Relaxed structures from a DFT study of one Fe atom on free-standing pristine graphene

They can include metastable forms and reference structures, such as a clean host or a free molecule. Learned potentials proposed many of the starting structures, and made any amorphous part.

A slab (C72Fe), relaxed in r2SCAN+rVV10:
73
Lattice="14.7285 0 0 -7.3642 12.7552 0 0 0 14" pbc="T T F"
C 1.231 0.718 6.033
C 0.004 1.427 6.034
C 2.461 1.423 6.04
C 0 2.844 6.043
C 2.456 2.838 6.038
C 1.228 3.548 6.04
C 3.683 3.545 6.048
C 3.679 9.211 6.049
C 6.134 9.208 6.04
C 4.906 9.918 6.039
C 7.362 9.912 6.043
C 4.901 11.333 6.041
C 7.358 11.329 6.034
C 6.131 12.038 6.034
C 3.684 0.71 6.058
C 6.137 0.708 6.065
C 8.589 0.709 6.068
C 11.043 0.711 6.072
C 13.497 0.711 6.087
C 4.909 1.418 6.06
C 7.362 1.417 6.067
C 9.816 1.419 6.072
C 12.265 1.422 6.082
C 4.909 2.835 6.055
C 7.363 2.835 6.067
C 9.817 2.835 6.075
C 12.269 2.835 6.074
C -1.229 3.546 6.063
C 6.136 3.544 6.061
C 8.589 3.544 6.072
C 11.043 3.544 6.076
C -1.228 4.961 6.066
C 1.227 4.963 6.05
C 3.682 4.962 6.051
C 6.136 4.961 6.06
C 8.59 4.96 6.071
C 11.045 4.962 6.074
C -2.457 5.67 6.072
C -0.001 5.67 6.059
C 2.455 5.671 6.052
C 4.908 5.669 6.055
C 7.363 5.669 6.064
C 9.818 5.67 6.073
C -2.456 7.086 6.073
C -0.001 7.087 6.063
C 2.454 7.087 6.055
C 4.907 7.085 6.052
C 7.363 7.086 6.06
C 9.819 7.086 6.072
C -3.683 7.794 6.074
C -1.228 7.795 6.07
C 1.226 7.795 6.059
C 3.68 7.794 6.052
C 6.135 7.793 6.051
C 8.59 7.795 6.066
C -3.681 9.212 6.074
C -1.227 9.211 6.071
C 1.226 9.212 6.061
C 8.591 9.209 6.062
C -4.908 9.92 6.073
C -2.455 9.92 6.074
C -0.001 9.92 6.066
C 2.453 9.92 6.056
C -4.903 11.334 6.081
C -2.454 11.337 6.071
C -0.001 11.338 6.066
C 2.453 11.338 6.06
C -6.135 12.045 6.087
C -3.681 12.045 6.07
C -1.228 12.047 6.067
C 1.225 12.047 6.066
C 3.678 12.046 6.059
Fe 0 0.001 7.967

A slab (C72Fe, net moment 2 μB), relaxed in r2SCAN+rVV10:
73
Lattice="14.7285 0 0 -7.3642 12.7552 0 0 0 14" pbc="T T F"
C 3.685 0.709 5.921
C 6.137 0.709 5.909
C 8.589 0.709 5.91
C 11.04 0.709 5.924
C 2.461 1.418 5.938
C 4.911 1.419 5.913
C 7.363 1.418 5.908
C 9.814 1.419 5.914
C 12.265 1.418 5.939
C 2.458 2.838 5.932
C 4.91 2.835 5.912
C 7.363 2.835 5.907
C 9.816 2.835 5.912
C 12.268 2.838 5.93
C 1.229 3.55 5.943
C 3.681 3.544 5.918
C 6.136 3.544 5.908
C 8.59 3.544 5.908
C 11.044 3.544 5.916
C -1.232 3.55 5.939
C -1.23 4.965 5.925
C 1.227 4.965 5.928
C 3.682 4.963 5.916
C 6.136 4.961 5.908
C 8.59 4.961 5.907
C 11.044 4.963 5.913
C -2.458 5.672 5.916
C -0.001 5.672 5.925
C 2.455 5.672 5.919
C 4.908 5.67 5.911
C 7.363 5.67 5.907
C 9.817 5.67 5.908
C -2.456 7.088 5.912
C -0.001 7.089 5.918
C 2.454 7.088 5.915
C 4.908 7.087 5.911
C 7.363 7.087 5.908
C 9.818 7.087 5.908
C -3.684 7.795 5.91
C -1.229 7.796 5.913
C 1.226 7.796 5.916
C 3.681 7.796 5.913
C 6.135 7.795 5.911
C 8.59 7.795 5.909
C -3.683 9.212 5.911
C -1.229 9.213 5.911
C 1.226 9.213 5.914
C 3.68 9.212 5.915
C 6.135 9.211 5.916
C 8.591 9.211 5.913
C -4.91 9.919 5.914
C -2.456 9.921 5.911
C -0.002 9.922 5.912
C 2.453 9.921 5.915
C 4.907 9.919 5.919
C 7.363 9.921 5.918
C -4.908 11.335 5.922
C -2.455 11.338 5.912
C -0.001 11.339 5.911
C 2.452 11.338 5.916
C 4.905 11.335 5.928
C 7.363 11.333 5.933
C -6.135 12.041 5.94
C -3.682 12.046 5.918
C -1.228 12.048 5.91
C 1.225 12.047 5.912
C 3.679 12.046 5.924
C 6.132 12.042 5.945
C 1.24 0.702 5.964
C 13.486 0.702 5.965
C -0.002 1.419 5.998
C -0.001 2.851 5.962
Fe 0.01 1.36 8.093

A slab (C72Fe, net moment 2 μB), relaxed in r2SCAN+rVV10:
73
Lattice="14.7285 0 0 -7.3642 12.7552 0 0 0 14" pbc="T T F"
C 3.686 0.711 5.943
C 6.138 0.709 5.907
C 8.589 0.709 5.901
C 11.041 0.707 5.919
C 4.912 1.419 5.916
C 7.364 1.418 5.9
C 9.815 1.417 5.91
C 12.267 1.416 5.948
C 2.459 2.838 5.942
C 4.911 2.836 5.905
C 7.364 2.835 5.897
C 9.817 2.834 5.912
C 12.27 2.836 5.947
C -1.23 3.549 5.948
C 1.226 3.55 5.943
C 3.684 3.545 5.908
C 6.137 3.544 5.894
C 8.591 3.543 5.9
C 11.046 3.543 5.924
C -1.229 4.965 5.92
C 1.226 4.964 5.91
C 3.682 4.963 5.891
C 6.137 4.96 5.886
C 8.591 4.96 5.896
C 11.045 4.961 5.913
C -2.457 5.671 5.911
C -0.002 5.672 5.908
C 2.454 5.672 5.892
C 4.909 5.669 5.882
C 7.364 5.669 5.887
C 9.818 5.669 5.901
C -2.456 7.087 5.902
C -0.001 7.088 5.896
C 2.453 7.087 5.883
C 4.908 7.087 5.878
C 7.364 7.085 5.887
C 9.818 7.085 5.898
C -3.683 7.794 5.902
C -1.229 7.796 5.898
C 1.225 7.796 5.887
C 3.681 7.795 5.878
C 6.135 7.794 5.883
C 8.59 7.793 5.895
C -3.682 9.211 5.908
C -1.229 9.213 5.899
C 1.225 9.213 5.887
C 3.68 9.212 5.883
C 6.134 9.21 5.892
C 8.59 9.21 5.906
C -4.911 9.917 5.917
C -2.457 9.92 5.909
C -0.002 9.921 5.894
C 2.452 9.921 5.887
C 4.906 9.919 5.892
C 7.363 9.918 5.909
C -4.909 11.332 5.944
C -2.457 11.339 5.92
C -0.002 11.338 5.898
C 2.451 11.337 5.895
C 4.905 11.336 5.91
C 7.363 11.332 5.943
C -3.682 12.046 5.942
C -1.229 12.047 5.908
C 1.225 12.047 5.897
C 3.678 12.046 5.908
C 6.13 12.044 5.943
C 13.486 0.702 5.977
C 2.467 1.424 5.974
C -0.002 2.85 5.978
C -6.138 12.032 5.976
C 1.237 0.703 6.057
C -0.012 1.423 6.059
Fe 0.623 1.058 8.122

A slab (C72Fe, net moment 2 μB), relaxed in r2SCAN+rVV10:
73
Lattice="14.7285 0 0 -7.3642 12.7552 0 0 0 14" pbc="T T F"
C 1.247 0.704 6.229
C 3.696 0.7 6.237
C 6.147 0.695 6.234
C 8.595 0.695 6.233
C 11.046 0.7 6.235
C 13.494 0.704 6.229
C 0.007 1.42 6.229
C 2.48 1.415 6.24
C 4.92 1.407 6.234
C 7.371 1.404 6.233
C 9.821 1.407 6.233
C 12.262 1.415 6.239
C 0.007 2.843 6.239
C 2.469 2.826 6.236
C 4.918 2.823 6.233
C 7.371 2.823 6.233
C 9.823 2.823 6.233
C 12.273 2.826 6.235
C -1.221 3.539 6.235
C 1.234 3.539 6.235
C 3.693 3.533 6.234
C 6.146 3.532 6.233
C 8.596 3.532 6.233
C 11.049 3.532 6.234
C 6.145 4.947 6.234
C 8.597 4.947 6.234
C -1.221 4.952 6.234
C 1.234 4.952 6.234
C 3.69 4.95 6.234
C 11.052 4.95 6.234
C -2.45 5.659 6.234
C 0.007 5.659 6.233
C 2.463 5.659 6.233
C 4.916 5.656 6.234
C 7.371 5.654 6.234
C 9.825 5.656 6.235
C -2.448 7.073 6.235
C 0.007 7.076 6.233
C 2.461 7.073 6.233
C 4.914 7.071 6.235
C 7.371 7.07 6.236
C 9.827 7.071 6.236
C -3.674 7.779 6.236
C -1.22 7.783 6.234
C 1.232 7.783 6.233
C 3.687 7.779 6.234
C 6.143 7.777 6.236
C 8.598 7.777 6.237
C -3.671 9.197 6.237
C -1.218 9.198 6.234
C 1.232 9.198 6.233
C 3.684 9.197 6.234
C 6.143 9.191 6.238
C 8.598 9.191 6.239
C -4.896 9.904 6.239
C -2.446 9.906 6.236
C 0.006 9.906 6.233
C 2.459 9.906 6.234
C 4.909 9.904 6.237
C 7.371 9.886 6.242
C -4.884 11.314 6.243
C -2.444 11.323 6.236
C 0.006 11.325 6.233
C 2.457 11.323 6.233
C 4.897 11.314 6.24
C 7.371 11.31 6.231
C -6.117 12.026 6.231
C -3.668 12.03 6.238
C -1.218 12.034 6.234
C 1.231 12.034 6.233
C 3.681 12.029 6.235
C 6.13 12.026 6.229
Fe -7.358 12.744 7.771

A slab (C72Fe), relaxed in r2SCAN+rVV10:
73
Lattice="14.7285 0 0 -7.3642 12.7552 0 0 0 14" pbc="T T F"
Fe 14.726 0.001 6.032
C 3.684 0.71 7.941
C 6.137 0.708 7.933
C 8.589 0.709 7.931
C 11.043 0.711 7.928
C 13.497 0.711 7.913
C 4.909 1.418 7.94
C 7.362 1.417 7.933
C 9.816 1.419 7.928
C 12.265 1.422 7.92
C 4.909 2.835 7.949
C 7.363 2.835 7.936
C 9.817 2.835 7.927
C 12.269 2.835 7.93
C -1.229 3.546 7.944
C 6.136 3.544 7.945
C 8.589 3.544 7.932
C 11.043 3.544 7.929
C -1.228 4.961 7.943
C 6.136 4.961 7.95
C 8.59 4.96 7.937
C 11.045 4.962 7.933
C -2.457 5.67 7.936
C 7.363 5.669 7.946
C 9.818 5.67 7.935
C -2.456 7.086 7.935
C -0.001 7.087 7.946
C 9.819 7.086 7.936
C -3.683 7.794 7.933
C -1.228 7.795 7.937
C 1.226 7.795 7.95
C 8.59 7.795 7.943
C -3.681 9.212 7.929
C -1.227 9.211 7.932
C 1.226 9.212 7.945
C 8.591 9.209 7.943
C -4.908 9.92 7.93
C -2.455 9.92 7.927
C -0.001 9.92 7.936
C 2.453 9.92 7.949
C -4.903 11.334 7.919
C -2.454 11.337 7.928
C -0.001 11.338 7.933
C 2.453 11.338 7.941
C -6.135 12.045 7.912
C -3.681 12.044 7.928
C -1.228 12.047 7.931
C 1.225 12.047 7.933
C 3.678 12.046 7.942
C 1.231 0.718 7.966
C 0.004 1.426 7.968
C 2.461 1.423 7.96
C 0 2.844 7.963
C 2.456 2.838 7.967
C 1.228 3.547 7.968
C 3.683 3.545 7.959
C 1.227 4.963 7.96
C 3.682 4.962 7.959
C -0.001 5.67 7.951
C 2.455 5.67 7.96
C 4.908 5.669 7.956
C 2.454 7.086 7.957
C 4.907 7.085 7.96
C 7.363 7.086 7.951
C 3.68 7.794 7.959
C 6.135 7.792 7.96
C 3.679 9.21 7.959
C 6.134 9.208 7.967
C 4.906 9.917 7.967
C 7.362 9.912 7.962
C 4.901 11.333 7.96
C 7.358 11.329 7.967
C 6.131 12.038 7.966
